Relaxed structures from a DFT study of these cases:
- Hf on Ga's site near the interface of amorphous HfO2 on amorphous InGa3Zn2O8
- Hf on Ga's site with added H near the interface of amorphous HfO2 on amorphous InGa3Zn2O8

They can include metastable forms and reference structures, such as a clean host or a free molecule. Learned potentials proposed many of the starting structures, and made any amorphous part.

A periodic cell (Ga29HHf41In10O160Zn20, charge +2), relaxed in r2SCAN:
261
Lattice="11 0 0 0 11 0 0 0 25.96" pbc="T T T"
O 6.338 8.387 0.005
Ga 0.909 4.907 0.142
O 0.682 1.436 0.488
Ga 1.849 9.4 0.563
O 4.393 10.943 0.645
O 4.568 5.741 0.761
Zn 4.887 1.84 0.949
O 10.33 5.87 0.93
O 0.512 8.145 0.863
O 3.465 8.456 0.908
In 9.78 2.428 1.083
O 7.78 9.938 1.328
O 1.881 5.597 1.611
O 7.251 5.842 1.724
Zn 7.371 0.828 1.755
Zn 7.16 7.954 1.784
In 9.848 9.784 1.88
Zn 5.753 4.564 2.031
O 1.086 10.393 1.964
O 3.257 1.969 2.104
O 6.272 2.62 2.141
Ga 4.573 9.765 2.099
Ga 1.479 1.312 2.209
Zn 2.727 3.849 2.279
Ga 0.531 6.811 2.271
In 3.512 6.794 2.449
O 9.099 7.752 2.396
O 9.409 0.861 2.502
O 8.973 3.703 2.52
O 0.878 3.137 2.608
Ga 8.978 5.585 2.556
O 5.323 8.079 2.817
O 5.851 0.046 2.986
O 1.744 7.86 3.193
O 4.159 4.758 3.303
O 3.403 10.174 3.477
Zn 7.598 2.933 3.596
O 10.682 5.782 3.566
Zn 4.149 1.029 3.673
Ga 1.553 9.675 3.734
O 1.196 0.725 4.09
Ga 0.393 4.155 4.093
O 10.333 9.623 4.052
O 8.268 5.993 4.325
Ga 6.793 10.601 4.484
In 10.108 0.794 4.553
In 9.124 7.896 4.566
O 3.67 6.882 4.717
Ga 5.546 7.808 4.676
O 7.163 8.839 4.722
O 8.062 0.898 5.004
O 10.363 2.971 5.093
O 6.713 3.545 5.129
Ga 3.648 5.003 5.1
O 3.682 2.041 5.188
O 1.814 4.699 5.226
Ga 7.355 5.163 5.645
O 1.672 9.313 5.595
O 5.96 6.347 5.705
O 5.829 0.23 5.937
Ga 2.826 7.974 5.938
In 1.962 1.195 5.989
Zn 5.16 2.796 6.116
O 4.609 8.652 6.281
O 9.816 7.773 6.547
O 10.846 0.274 6.623
Zn 0.033 9.255 6.659
Ga 7.426 1.017 6.798
O 4.162 4.424 6.805
Ga 10.486 3.3 6.898
Ga 4.722 10.325 7.072
Zn 1.63 5.21 7.18
O 1.202 2.652 7.29
O 8.109 5.168 7.355
O 2.128 7.152 7.419
Zn 5.68 7.224 7.365
O 3.012 10.969 7.39
O 10.738 5.01 7.495
O 6.34 2.273 7.589
O 9.133 2.251 7.628
Ga 9.49 6.414 7.761
O 8.268 10.673 7.819
Ga 9.876 0.548 8.231
O 7.245 7.651 8.377
O 5.705 10.415 8.598
In 7.723 3.531 8.699
Ga 4.331 4.475 8.712
O 0.344 9.651 8.7
O 4.573 6.514 8.786
Ga 2.159 10.131 8.82
Zn 1.971 2.199 8.923
Ga 7.295 9.401 8.945
Zn 5.483 1.363 9.247
O 3.878 2.663 9.22
O 2.507 5.144 9.19
Ga 2.842 7.147 9.165
O 3.418 8.962 9.44
O 9.968 6.947 9.524
O 6.044 4.516 9.609
O 2.114 0.496 10.015
O 9.911 0.881 10.068
O 7.206 1.881 10.068
In 6.234 6.609 10.132
Ga 10.464 8.691 10.058
O 8.718 9.434 10.297
O 8.83 4.108 10.495
O 1.45 7.557 10.514
O 1.025 2.764 10.57
O 6.204 8.803 10.604
H 1.031 6.664 10.68
Ga 1.872 4.37 10.762
Ga 4.601 9.723 10.77
O 4.893 0.52 10.96
Ga 8.274 0.711 11.024
Zn 0.568 0.344 11.088
In 3.387 1.817 11.347
Hf 9.51 5.839 11.336
O 0.505 5.336 11.37
O 7.884 6.902 11.37
Zn 7.156 3.318 11.513
O 3.369 3.888 11.712
O 4.991 6.528 11.83
O 0.094 9.46 11.786
In 10.24 2.891 11.912
Ga 7.667 8.768 11.865
O 7.51 10.607 12.313
O 4.057 9.125 12.419
O 8.298 1.971 12.501
Ga 4.563 4.957 12.553
Ga 1.133 8.031 12.558
O 10.874 1.055 12.719
O 10.467 7.097 12.837
O 6.01 3.85 12.882
O 2.629 0.886 13.006
O 2.178 6.489 13.027
O 9.567 4.591 13.051
Zn 5.441 7.904 13.162
O 1.008 3.479 13.279
Zn 10.186 10.376 13.423
O 7.357 8.137 13.598
Hf 0.482 5.37 13.673
Zn 3.244 10.157 13.732
Hf 7.183 0.817 14.057
Hf 1.297 1.744 14.237
O 1.772 8.645 14.272
O 4.348 5.225 14.432
Zn 8.361 6.793 14.598
O 8.732 10.678 14.7
O 5.408 1.925 14.782
Hf 3.105 6.917 14.821
Hf 5.804 3.922 14.988
O 4.817 7.964 15.009
O 0.373 10.973 15.136
O 7.466 5.025 15.189
O 6.011 10.543 15.242
O 10.567 2.407 15.267
O 10.156 5.745 15.347
O 8.034 2.173 15.351
O 1.699 5.514 15.362
O 2.544 2.454 15.624
O 3.056 10.607 15.586
Hf 9.198 3.957 15.751
Hf 9.645 0.852 16.078
Hf 4.6 0.725 16.262
Hf 1.309 9.514 16.282
O 7.818 7.551 16.368
Hf 6.154 8.805 16.387
O 2.498 7.67 16.665
O 10.832 7.989 16.692
O 5.589 4.063 16.995
Hf 0.669 6.141 17.003
O 0.067 4.018 17.077
Hf 1.946 3.093 17.371
O 10.252 10.359 17.443
O 6.052 1.255 17.619
O 8.507 4.395 17.554
O 5.401 7.277 17.609
O 4.867 9.871 17.672
Hf 6.864 5.765 17.777
Hf 9.112 8.46 17.797
O 7.517 9.747 17.799
O 9.45 1.845 17.873
O 3.595 1.918 17.942
O 2.263 4.986 18.03
O 2.164 10.039 17.977
Hf 3.606 8.19 18.431
O 1.051 1.682 18.495
Hf 5.398 2.915 18.766
O 8.217 6.883 18.817
Hf 10.063 3.657 18.889
O 10.76 5.792 18.865
O 1.649 7.621 19.095
Hf 6.537 0.04 19.23
Hf 10.197 0.441 19.201
Hf 2.769 0.481 19.363
O 6.098 4.895 19.382
O 10.125 8.481 19.567
O 3.826 6.555 19.701
O 7.014 2.171 19.795
Hf 1.795 5.72 19.935
O 4.745 0.959 19.996
O 3.422 9.511 20.086
O 8.461 10.835 20.084
O 0.797 3.894 20.216
O 8.858 4.539 20.204
O 0.844 10.826 20.242
O 9.951 2.098 20.429
O 4.297 3.468 20.404
Hf 9.482 6.497 20.472
Hf 0.927 8.815 20.594
O 6.228 9.778 20.896
O 2.441 1.65 21.101
Hf 4.773 5.375 21.137
Hf 7.671 3.3 21.333
O 0.413 6.8 21.312
O 8.137 7.711 21.381
Hf 0.629 2.319 21.528
O 2.685 5.591 21.745
Hf 8.149 9.665 21.812
Hf 4.457 9.074 21.863
Hf 4.294 2.041 21.984
O 6.665 4.933 21.963
O 5.346 7.203 22.028
O 10.314 9.481 21.964
O 2.356 8.454 22.11
O 6.299 2.163 22.506
O 9.143 5.659 22.457
O 4.306 10.992 22.523
O 8.789 2.797 22.937
O 4.29 3.989 22.879
Hf 7.265 6.695 22.961
O 0.566 3.491 23.13
Hf 1.71 6.792 23.082
O 0.476 0.966 23.245
O 7.195 8.754 23.473
O 8.705 10.797 23.487
Hf 10.703 10.186 23.764
Hf 9.727 4.373 23.865
O 3.231 1.75 24.023
O 0.438 8.256 23.998
O 4.289 8.938 24.028
Hf 7.18 2.196 24.412
O 3.159 6.349 24.414
O 0.353 5.82 24.476
O 5.841 5.961 24.486
Hf 3.987 10.885 24.557
O 6.131 0.333 24.688
Hf 1.34 2.173 24.701
O 8.518 6.646 24.721
Hf 4.211 4.477 24.763
O 8.092 3.952 25.037
O 1.952 10.406 24.998
Hf 7.54 9.954 25.152
O 5.499 3.011 25.393
Hf 10.245 7.391 25.383
Hf 4.675 7.47 25.368
O 10.738 3.518 25.535
O 2.398 3.831 25.535
O 9.635 9.43 25.477
Zn 7.289 5.509 25.814
O 8.266 1.29 25.911

A periodic cell (Ga29HHf41In10O160Zn20, charge +2), relaxed in r2SCAN:
261
Lattice="11 0 0 0 11 0 0 0 25.96" pbc="T T T"
O 6.313 8.399 0.001
Ga 0.886 4.915 0.137
O 0.665 1.449 0.491
Ga 1.831 9.413 0.561
O 4.381 10.954 0.644
O 4.549 5.75 0.757
Zn 4.874 1.851 0.943
O 10.31 5.882 0.927
O 0.484 8.166 0.862
O 3.446 8.466 0.905
In 9.764 2.436 1.08
O 7.765 9.947 1.319
O 1.862 5.611 1.602
Zn 7.355 0.836 1.746
O 7.236 5.851 1.718
Zn 7.144 7.964 1.776
In 9.834 9.793 1.876
Zn 5.737 4.574 2.024
O 1.074 10.406 1.964
O 3.244 1.98 2.1
O 6.257 2.631 2.136
Ga 4.559 9.774 2.095
Ga 1.467 1.323 2.209
Zn 2.712 3.861 2.266
Ga 0.516 6.824 2.264
In 3.497 6.804 2.445
O 9.081 7.764 2.393
O 9.392 0.87 2.499
O 8.962 3.715 2.515
Ga 8.964 5.597 2.549
O 0.867 3.15 2.607
O 5.309 8.089 2.812
O 5.84 0.055 2.982
O 1.73 7.87 3.187
O 4.143 4.767 3.297
O 3.392 10.184 3.475
Zn 7.583 2.948 3.587
O 10.67 5.795 3.562
Zn 4.139 1.04 3.667
Ga 1.541 9.684 3.731
O 10.323 9.632 4.05
O 1.186 0.737 4.09
Ga 0.381 4.169 4.09
O 8.256 6.002 4.319
In 10.099 0.805 4.549
Ga 6.784 10.61 4.478
In 9.114 7.904 4.562
O 3.66 6.89 4.713
Ga 5.536 7.815 4.669
O 7.152 8.848 4.719
O 8.056 0.9 5.005
O 10.354 2.983 5.091
O 6.706 3.552 5.126
Ga 3.636 5.009 5.095
O 3.674 2.051 5.183
O 1.802 4.71 5.225
Ga 7.347 5.17 5.641
O 1.663 9.32 5.592
O 5.952 6.356 5.7
O 5.821 0.241 5.931
Ga 2.819 7.982 5.935
In 1.954 1.208 5.986
Zn 5.155 2.801 6.112
O 4.603 8.66 6.276
O 9.808 7.782 6.543
O 10.843 0.284 6.623
Zn 0.024 9.265 6.654
Ga 7.42 1.021 6.795
O 4.156 4.429 6.797
Ga 10.481 3.313 6.895
Ga 4.715 10.333 7.065
Zn 1.621 5.223 7.178
O 1.196 2.663 7.29
O 8.104 5.175 7.35
O 2.126 7.161 7.419
Zn 5.684 7.239 7.359
O 3.007 10.979 7.384
O 10.73 5.022 7.497
O 6.338 2.281 7.586
O 9.132 2.261 7.629
Ga 9.479 6.427 7.761
O 8.268 10.684 7.821
Ga 9.875 0.562 8.23
O 7.255 7.659 8.368
O 5.705 10.42 8.586
In 7.723 3.539 8.696
Ga 4.332 4.483 8.701
O 0.342 9.655 8.699
O 4.578 6.523 8.776
Ga 2.155 10.136 8.812
Zn 1.971 2.204 8.917
Ga 7.296 9.409 8.939
Zn 5.485 1.37 9.239
O 3.877 2.67 9.213
O 2.512 5.152 9.188
Ga 2.848 7.153 9.161
O 3.418 8.969 9.429
O 9.972 6.954 9.525
O 6.043 4.524 9.597
O 2.112 0.5 10.009
O 9.913 0.893 10.07
O 7.207 1.888 10.067
In 6.24 6.614 10.122
Ga 10.463 8.697 10.057
O 8.72 9.447 10.298
O 8.838 4.114 10.489
O 1.46 7.56 10.519
O 1.041 2.766 10.576
O 6.209 8.812 10.591
H 1.039 6.666 10.679
Ga 1.883 4.377 10.761
Ga 4.602 9.727 10.757
O 4.894 0.524 10.945
Ga 8.271 0.715 11.024
Zn 0.566 0.339 11.081
In 3.387 1.817 11.336
Hf 9.517 5.843 11.337
O 0.513 5.336 11.369
O 7.889 6.906 11.363
Zn 7.17 3.32 11.514
O 3.38 3.889 11.709
O 4.981 6.551 11.808
O 0.099 9.462 11.786
In 10.25 2.892 11.899
Ga 7.667 8.774 11.857
O 7.502 10.615 12.316
O 4.056 9.124 12.402
O 8.312 1.974 12.497
Ga 4.566 4.978 12.532
Ga 1.145 8.029 12.553
O 10.893 1.059 12.722
O 10.477 7.098 12.835
O 6.039 3.911 12.863
O 2.658 0.872 13.003
O 9.588 4.584 13.047
O 2.184 6.484 13.035
Zn 5.441 7.911 13.156
O 1.035 3.481 13.29
Zn 10.206 10.37 13.426
O 7.356 8.146 13.586
Hf 0.49 5.371 13.678
Zn 3.273 10.141 13.741
Hf 7.198 0.809 14.067
Hf 1.32 1.737 14.214
O 1.781 8.639 14.27
O 4.357 5.248 14.415
Zn 8.357 6.815 14.603
O 5.437 1.972 14.733
O 8.755 10.675 14.703
Hf 3.111 6.92 14.829
Hf 5.825 3.965 14.963
O 4.811 7.988 15.002
O 0.401 10.969 15.123
O 7.494 5.04 15.181
O 8.086 2.172 15.34
O 10.645 2.415 15.318
O 10.165 5.756 15.345
O 5.982 10.59 15.256
O 1.711 5.496 15.379
O 2.654 2.35 15.612
O 3.102 10.562 15.598
Hf 9.215 3.962 15.767
Hf 9.675 0.857 16.078
Hf 4.533 0.853 16.202
Hf 1.319 9.512 16.279
O 7.79 7.575 16.36
Hf 6.128 8.848 16.405
O 2.497 7.667 16.672
O 10.829 7.998 16.68
O 5.587 4.078 16.972
Hf 0.669 6.155 17.01
O 0.045 4.049 17.084
Hf 1.919 3.092 17.312
O 10.26 10.368 17.439
O 5.989 1.275 17.587
O 8.495 4.403 17.554
O 5.38 7.277 17.592
Hf 6.851 5.784 17.77
Hf 9.105 8.473 17.779
O 7.528 9.778 17.765
O 4.901 9.855 17.785
O 9.438 1.85 17.867
O 3.567 1.963 17.952
O 2.251 4.955 18.042
O 2.161 10.055 17.971
Hf 3.6 8.193 18.444
O 1.04 1.72 18.471
Hf 5.374 2.938 18.754
O 8.21 6.899 18.804
Hf 10.052 3.666 18.897
O 10.748 5.802 18.866
O 1.63 7.617 19.08
Hf 6.462 0.023 19.187
Hf 10.139 0.436 19.207
Hf 2.736 0.507 19.355
O 6.075 4.914 19.371
O 10.115 8.501 19.551
O 3.81 6.567 19.705
O 6.978 2.18 19.771
Hf 1.775 5.717 19.936
O 4.705 0.963 19.991
O 3.345 9.518 20.106
O 8.405 10.835 20.065
O 0.755 3.91 20.245
O 8.84 4.552 20.205
O 0.81 10.851 20.225
O 9.921 2.099 20.422
O 4.286 3.479 20.406
Hf 9.467 6.514 20.468
Hf 0.929 8.832 20.577
O 6.182 9.774 20.877
O 2.413 1.666 21.101
Hf 4.756 5.384 21.142
Hf 7.642 3.3 21.314
O 0.399 6.819 21.302
O 8.11 7.721 21.367
Hf 0.598 2.317 21.531
O 2.664 5.6 21.744
Hf 8.108 9.675 21.794
Hf 4.423 9.083 21.866
O 10.285 9.498 21.942
Hf 4.271 2.05 21.979
O 6.651 4.942 21.955
O 5.32 7.21 22.031
O 2.326 8.465 22.124
O 4.284 0.002 22.521
O 6.278 2.17 22.497
O 9.132 5.685 22.46
O 8.771 2.806 22.917
O 4.273 4 22.877
Hf 7.244 6.707 22.956
O 0.55 3.493 23.132
Hf 1.683 6.8 23.08
O 0.452 0.97 23.247
O 7.161 8.765 23.46
O 8.672 10.806 23.471
Hf 10.666 10.192 23.745
Hf 9.712 4.376 23.849
O 3.213 1.762 24.021
O 0.408 8.265 23.99
O 4.266 8.949 24.027
Hf 7.163 2.207 24.401
O 3.135 6.358 24.412
O 0.329 5.829 24.473
O 5.819 5.97 24.481
Hf 3.969 10.897 24.556
O 6.113 0.346 24.684
Hf 1.322 2.177 24.701
O 8.486 6.677 24.723
Hf 4.19 4.486 24.761
O 8.073 3.967 25.016
O 1.94 10.423 25
Hf 7.516 9.959 25.143
O 5.483 3.022 25.387
Hf 10.22 7.403 25.378
Hf 4.653 7.478 25.363
O 10.715 3.527 25.529
O 2.378 3.838 25.535
O 9.608 9.443 25.463
Zn 7.271 5.518 25.807
O 8.249 1.308 25.904

A periodic cell (Ga29HHf41In10O160Zn20, charge +2), relaxed in r2SCAN:
261
Lattice="11 0 0 0 11 0 0 0 25.96" pbc="T T T"
O 6.301 8.372 -0.001
Ga 0.868 4.909 0.142
O 0.627 1.438 0.501
Ga 1.817 9.402 0.563
O 4.371 10.941 0.643
O 4.53 5.735 0.756
O 0.474 8.15 0.847
Zn 4.844 1.844 0.93
O 10.285 5.878 0.934
O 3.434 8.456 0.903
In 9.713 2.417 1.053
O 7.733 9.935 1.326
O 1.842 5.608 1.603
Zn 7.313 0.82 1.735
O 7.214 5.839 1.719
Zn 7.12 7.949 1.774
In 9.81 9.795 1.87
Zn 5.709 4.563 2.026
O 1.054 10.395 1.965
O 3.223 1.969 2.096
O 6.239 2.625 2.108
Ga 4.54 9.77 2.096
Ga 1.441 1.321 2.209
Zn 2.694 3.854 2.255
Ga 0.499 6.822 2.26
In 3.477 6.797 2.447
O 9.059 7.765 2.38
O 9.361 0.865 2.498
O 8.959 3.699 2.515
Ga 8.949 5.581 2.534
O 0.859 3.149 2.623
O 5.287 8.083 2.814
O 5.817 0.061 2.991
O 1.716 7.867 3.18
O 4.11 4.767 3.303
O 3.377 10.177 3.479
Zn 7.573 2.911 3.556
O 10.647 5.802 3.562
Zn 4.102 1.038 3.676
Ga 1.526 9.678 3.731
O 10.313 9.629 4.046
O 1.178 0.739 4.092
Ga 0.341 4.167 4.084
O 8.24 5.98 4.309
In 10.098 0.809 4.54
In 9.088 7.9 4.533
Ga 6.777 10.623 4.478
O 3.636 6.883 4.733
Ga 5.518 7.825 4.666
O 7.136 8.857 4.715
O 8.064 0.897 5.013
O 10.319 2.997 5.105
O 6.638 3.508 5.065
Ga 3.599 4.997 5.103
O 3.638 2.069 5.185
O 1.756 4.733 5.234
Ga 7.278 5.117 5.572
O 1.656 9.31 5.59
O 5.957 6.371 5.686
O 5.826 0.263 5.933
In 1.928 1.226 6.008
Ga 2.823 7.992 5.957
Zn 5.138 2.766 6.129
O 4.613 8.65 6.283
O 9.767 7.794 6.517
O 10.864 0.297 6.605
Zn 0.013 9.261 6.635
Ga 7.455 1.013 6.809
O 4.184 4.436 6.784
Ga 10.428 3.347 6.909
Zn 1.447 5.373 7.087
Ga 4.74 10.327 7.064
O 1.142 2.695 7.307
O 7.998 5.081 7.296
O 2.095 7.195 7.45
Zn 5.686 7.204 7.361
O 3.037 10.987 7.368
O 10.595 5.086 7.502
O 6.354 2.265 7.595
O 9.131 2.242 7.669
Ga 9.166 6.496 7.685
O 8.332 10.667 7.81
Ga 9.941 0.535 8.245
O 7.41 7.564 8.27
O 5.794 10.357 8.544
O 0.369 9.669 8.647
In 7.721 3.529 8.749
Ga 4.285 4.515 8.679
O 4.551 6.559 8.773
Ga 2.187 10.148 8.798
Zn 1.905 2.263 8.94
Ga 7.423 9.349 8.88
Zn 5.509 1.379 9.192
O 3.844 2.71 9.182
Ga 2.778 7.191 9.235
O 2.471 5.223 9.262
H 10.878 6.327 9.317
O 3.47 8.987 9.399
O 10.043 6.796 9.486
O 6.01 4.531 9.574
O 2.069 0.514 9.972
O 9.962 0.861 10.09
O 7.206 1.913 10.114
In 6.216 6.589 10.111
Ga 10.697 8.662 10.1
O 8.892 9.255 10.202
O 1.364 7.679 10.496
O 6.342 8.811 10.49
O 8.837 4.08 10.583
O 1.179 2.759 10.702
Ga 4.721 9.738 10.662
O 4.896 0.546 10.829
Ga 1.893 4.467 10.838
Ga 8.344 0.8 11.033
Zn 0.607 0.332 11.164
In 3.382 1.848 11.246
O 7.918 6.861 11.23
Zn 7.194 3.318 11.588
O 0.37 5.05 11.573
Hf 9.449 5.749 11.584
Ga 7.818 8.758 11.745
O 3.373 3.905 11.778
O 4.999 6.599 11.801
O 0.121 9.479 11.859
In 10.372 2.913 12.074
O 4.295 9.162 12.346
O 7.715 10.598 12.295
Ga 1.194 7.939 12.431
O 8.385 1.994 12.533
Ga 4.585 5.018 12.501
O 10.998 1.07 12.842
O 2.823 0.831 12.925
O 6.087 4.019 12.892
O 10.497 7.077 12.867
O 2.181 6.382 12.987
Zn 5.591 7.933 13.153
O 9.472 4.585 13.291
Zn 10.219 10.3 13.443
O 7.512 8.133 13.466
O 0.885 3.377 13.7
Zn 3.435 10.094 13.68
Hf 0.528 5.351 13.782
Hf 7.401 0.808 14.104
O 1.943 8.601 14.156
Hf 1.574 1.523 14.307
O 4.325 5.311 14.364
Zn 8.561 7.023 14.632
O 5.778 2.048 14.757
Hf 3.156 6.969 14.78
O 8.827 10.65 14.83
Hf 5.742 4.055 14.991
O 4.864 8.038 14.964
O 0.398 10.727 15.002
O 6.009 10.623 15.223
O 8.587 2.217 15.255
O 7.378 5.152 15.336
O 1.743 5.58 15.414
O 10.158 5.927 15.371
O 3.069 2.486 15.471
O 3.052 10.772 15.461
Hf 9.125 4.15 15.738
O 0.544 1.921 16.04
Hf 4.578 1.006 16.112
Hf 9.89 0.832 16.175
Hf 1.425 9.466 16.222
O 7.841 7.722 16.304
Hf 6.134 8.905 16.427
O 2.597 7.72 16.641
O 10.888 8.067 16.704
O 10.941 4.115 16.945
O 5.501 4.048 16.988
Hf 0.669 6.192 17.044
Hf 1.876 3.028 17.158
O 10.194 10.383 17.549
O 5.955 1.276 17.587
O 8.445 4.381 17.559
O 5.397 7.261 17.554
Hf 6.819 5.76 17.783
Hf 9.103 8.51 17.785
O 4.9 9.81 17.837
O 7.496 9.782 17.836
O 9.471 1.843 17.924
O 3.509 1.92 17.886
O 2.14 10.147 17.906
O 2.143 4.881 18.036
Hf 3.625 8.172 18.456
O 1.061 1.938 18.679
Hf 5.308 2.924 18.77
O 10.721 5.79 18.845
O 8.194 6.897 18.761
Hf 10.087 3.669 18.87
O 1.618 7.588 19.017
Hf 6.395 0.008 19.203
Hf 10.05 0.453 19.313
Hf 2.66 0.57 19.339
O 6.033 4.889 19.367
O 10.101 8.462 19.563
O 3.804 6.541 19.685
O 6.921 2.163 19.776
Hf 1.761 5.694 19.929
O 4.636 0.973 19.981
O 8.809 4.533 20.145
O 3.267 9.492 20.095
O 8.329 10.84 20.121
O 0.771 10.837 20.196
O 4.21 3.476 20.403
O 0.657 3.999 20.367
Hf 9.449 6.493 20.447
O 9.845 2.13 20.492
Hf 0.93 8.817 20.543
O 6.127 9.754 20.891
Hf 4.74 5.363 21.147
O 2.372 1.654 21.166
Hf 7.668 3.266 21.294
O 0.391 6.823 21.277
O 8.077 7.692 21.35
Hf 0.57 2.357 21.55
O 2.656 5.61 21.74
Hf 8.063 9.64 21.81
O 6.642 4.909 21.937
Hf 4.369 9.07 21.863
O 10.247 9.511 21.922
Hf 4.239 2.042 21.985
O 5.296 7.195 22.027
O 2.288 8.462 22.133
O 9.122 5.646 22.419
O 6.26 2.156 22.484
O 4.243 10.988 22.518
O 4.253 3.992 22.875
Hf 7.228 6.667 22.937
O 8.738 2.809 22.956
Hf 1.651 6.788 23.073
O 0.527 3.496 23.175
O 0.408 0.971 23.263
O 7.172 8.714 23.484
O 8.632 10.79 23.473
Hf 10.624 10.187 23.729
Hf 9.666 4.394 23.884
O 3.191 1.756 24.036
O 0.358 8.255 23.971
O 4.251 8.936 24.023
Hf 7.136 2.188 24.387
O 3.111 6.349 24.408
O 0.315 5.828 24.486
O 5.801 5.951 24.475
Hf 3.943 10.887 24.553
O 6.082 0.328 24.667
Hf 1.293 2.169 24.709
O 8.505 6.561 24.691
Hf 4.162 4.471 24.761
O 1.924 10.41 25.004
O 8.053 3.92 25.074
Hf 7.487 9.951 25.151
O 5.454 3.008 25.374
Hf 10.193 7.396 25.376
Hf 4.633 7.464 25.353
O 10.694 3.526 25.545
O 9.573 9.423 25.464
O 2.359 3.826 25.555
Zn 7.231 5.489 25.809
O 8.215 1.259 25.893
